Relaxed surfaces of ZnPdO3 (R3c)

Miller indices refer to the conventional cell with roughly a = 5.1 Å, c = 13.7 Å. A slab's termination, or an adsorbate's site, needn't be the most stable one. Unless it was free, the lattice is the bulk crystal's, which may come from another functional.

A (01-12) slab (18 O, 6 Pd and 6 Zn atoms), relaxed in r2SCAN+rVV10 with the first 10 atoms held:
30
Lattice="5.1609 0 0 0 5.3788 0 0 0 23.9516" pbc="T T F"
O 1.854 2.668 10.861
O 0.726 5.358 10.861
Zn 2.58 0.596 11.123
Zn 0 3.285 11.123
O 4.127 1.882 12.043
O 3.615 4.571 12.043
Pd 0 0.304 12.718
Pd 2.58 2.994 12.718
O 1.761 1.185 13.091
O 0.82 3.874 13.091
O 3.252 2.341 7.124
O 4.489 5.03 7.124
Zn 2.714 0.416 7.432
Zn 5.027 3.106 7.432
O 1.021 1.629 8.187
O 1.559 4.319 8.187
Pd 5.156 0.041 8.939
Pd 2.585 2.73 8.939
O 3.417 0.942 9.398
O 4.325 3.631 9.398
O 4.371 0.151 14.564
O 3.37 2.841 14.564
Zn 2.504 0.815 14.89
Zn 0.077 3.504 14.89
O 1.053 2.097 15.788
O 1.528 4.786 15.788
Pd 5.068 0.543 16.387
Pd 2.673 3.232 16.387
O 3.467 1.508 16.92
O 4.274 4.197 16.92

A (11-20) slab (24 O, 8 Pd and 8 Zn atoms), relaxed in r2SCAN+rVV10:
40
Lattice="5.3788 0 0 0.427 7.442 0 0 0 24.0898" pbc="T T F"
O 4.821 7.039 7.221
O 1.221 4.115 7.383
O 2.687 1.926 7.498
Zn 0.663 2.237 8.107
Zn 0.646 5.832 8.067
Pd 2.871 0.093 8.234
Pd 2.921 3.759 8.255
O 0.953 0.445 8.943
O 2.842 5.66 8.868
O 4.607 3.08 9.19
O 1.925 3.09 9.804
O 3.601 0.411 10.018
O 5.55 5.632 9.997
Pd 0.081 0.038 10.72
Pd 0.317 3.783 10.734
Zn 3.439 5.866 10.738
Zn 3.366 2.191 10.811
O 5.389 1.91 11.457
O 3.896 4.143 11.571
O 2.069 6.801 11.783
O 4.758 6.801 12.307
O 1.207 4.143 12.519
O 2.699 1.91 12.633
Zn 0.676 2.191 13.279
Pd 2.77 0.038 13.37
Pd 3.006 3.783 13.356
Zn 0.749 5.866 13.352
O 0.911 0.411 14.072
O 2.86 5.632 14.093
O 4.615 3.09 14.286
O 1.918 3.08 14.899
O 3.642 0.445 15.147
O 5.532 5.66 15.222
Pd 0.231 3.759 15.835
Pd 0.182 0.093 15.856
Zn 3.352 2.237 15.983
Zn 3.335 5.832 16.023
O 5.376 1.926 16.592
O 3.91 4.115 16.707
O 2.131 7.039 16.868

A (0001) slab (36 O, 12 Pd and 12 Zn atoms), relaxed in r2SCAN+rVV10 with the first 20 atoms held:
60
Lattice="5.1609 0 0 0 8.9389 0 0 0 27.0732" pbc="T T F"
Pd 0 2.98 11.618
Pd 2.58 7.449 11.618
O 0.726 1.366 12.558
O 3.4 3.157 12.558
O 1.034 4.416 12.558
O 3.307 5.835 12.558
O 0.82 7.627 12.558
O 3.615 8.885 12.558
Zn 2.58 1.49 13.216
Zn 0 5.959 13.216
Pd 0 0 13.857
Pd 2.58 4.469 13.857
O 1.761 0.178 14.797
O 4.127 1.436 14.797
O 1.854 2.856 14.797
O 4.341 4.647 14.797
O 1.546 5.905 14.797
O 4.434 7.325 14.797
Zn 0 2.98 15.455
Zn 2.58 7.449 15.455
Pd 5.024 0.355 7.826
O 1.29 1.616 7.926
O 3.744 2.506 7.919
Pd 2.556 4.098 7.868
O 0.779 4.788 7.957
O 0.582 7.49 8.034
O 3.208 8.882 8.015
O 3.501 5.795 8.054
Zn 2.429 7.303 8.766
Zn 0.152 3.084 8.874
Pd 2.677 1.404 9.291
Pd 5.081 6.005 9.268
O 4.399 1.603 10.339
O 1.611 2.92 10.295
O 4.428 4.356 10.274
O 1.7 6.151 10.299
O 4.098 7.397 10.317
O 1.832 8.828 10.326
Zn 2.578 4.494 10.991
Zn 0.007 8.894 11.019
Pd 2.58 1.49 16.096
Pd 0 5.959 16.096
O 0.813 1.573 17.04
O 3.535 2.979 17.041
O 0.812 4.387 17.04
O 3.393 6.042 17.04
O 0.956 7.449 17.039
O 3.393 8.857 17.04
Zn 0 0 18.134
Zn 2.58 4.469 18.134
Pd 0 2.98 18.246
Pd 2.58 7.449 18.245
Zn 2.58 1.49 19.343
O 4.463 1.501 19.278
O 1.629 3.114 19.278
O 4.229 4.324 19.278
Zn 0 5.959 19.343
O 1.882 5.97 19.278
O 4.21 7.584 19.278
O 1.649 8.793 19.278

A (11-23) slab (60 O, 20 Pd and 20 Zn atoms), relaxed in r2SCAN+rVV10 with the first 30 atoms held:
100
Lattice="8.9389 0 0 -2.9796 10.3367 0 0 0 25.1389" pbc="T T F"
O -0.178 0.789 10.555
O -1.667 5.957 10.555
O 3.033 0.896 10.741
O 1.544 6.065 10.741
Zn 2.98 3.038 11.292
Zn 1.49 8.206 11.292
Pd 0 2.482 11.612
Pd -1.49 7.651 11.612
O 0.054 4.38 12.302
O -1.436 9.548 12.302
Zn 5.959 1.098 12.409
Zn 4.469 6.266 12.409
O 5.782 4.487 12.488
O 4.292 9.656 12.488
O 3.103 4.534 12.569
O 1.614 9.702 12.569
Pd 2.98 0.542 12.729
O 1.614 2.031 12.71
Pd 1.49 5.711 12.729
O 0.124 7.199 12.71
O 4.292 2.077 12.791
O 2.802 7.246 12.791
O 7.503 2.185 12.977
O 6.013 7.353 12.977
Zn 7.449 4.326 13.527
Zn 5.959 9.494 13.527
Pd 4.469 3.771 13.847
Pd 2.98 8.939 13.847
O 6.013 0.5 14.538
O 4.523 5.669 14.538
O 0.828 4.867 7.342
O -0.049 2.344 7.847
O -1.167 6.718 7.812
O 5.555 1.897 7.867
Pd -0.951 4.783 7.871
Pd 0.768 0.534 8.032
Zn 4.693 3.583 8.046
O 4.325 7.204 8.007
Zn 3.168 8.841 8.05
O -1.596 9.097 7.974
O 1.769 7.202 8.063
O 2.586 1.609 8.197
Pd 1.619 3.415 8.232
O 1.393 9.746 8.239
O 3.164 4.643 8.273
Pd 0.112 8.187 8.3
O 6.132 4.805 8.523
O 4.71 10.102 8.458
Zn 6.078 7.102 8.781
Zn 7.242 1.792 8.911
Pd 4.375 1.12 9.275
Pd 3.096 6.391 9.309
O 4.507 3.037 10.095
O 3.055 8.253 10.113
O 1.326 3.309 10.24
O -0.164 8.43 10.245
O 7.564 3.243 10.303
Zn 0.007 4.97 10.305
O 6.093 8.427 10.32
Zn -1.479 10.103 10.314
O 6.045 0.768 10.405
Pd 5.937 4.452 10.485
O 4.613 5.928 10.493
Pd 4.471 9.642 10.456
Zn 1.486 2.235 14.652
Zn -0.002 7.4 14.653
O 0.132 0.628 14.827
O 2.879 0.593 14.789
O -1.357 5.797 14.828
O 1.392 5.759 14.79
Pd 7.449 1.834 14.936
O 6.073 3.307 14.943
Pd 5.961 7.003 14.936
O 4.582 8.476 14.943
O -0.12 3.299 15.016
O -1.608 8.468 15.015
O 2.966 3.458 15.123
O 1.477 8.627 15.122
Zn 4.636 0.491 16.017
Zn 3.145 5.659 16.015
Pd 0.031 4.953 16.107
Pd -1.458 10.122 16.105
O 7.092 1.8 16.873
O 5.603 6.968 16.872
O 1.553 1.591 17.015
Pd 2.951 3.067 17.023
Zn 5.938 3.441 16.992
O 0.065 6.759 17.016
Pd 1.462 8.235 17.021
Zn 4.449 8.608 16.993
O 4.516 2 17.179
O 1.559 4.447 17.204
O 4.274 4.478 17.22
O 3.027 7.167 17.18
O 0.071 9.617 17.201
O 2.786 9.646 17.22
Zn -0.236 1.271 17.541
O 7.514 4.54 17.451
Zn -1.725 6.441 17.541
O 6.025 9.707 17.45
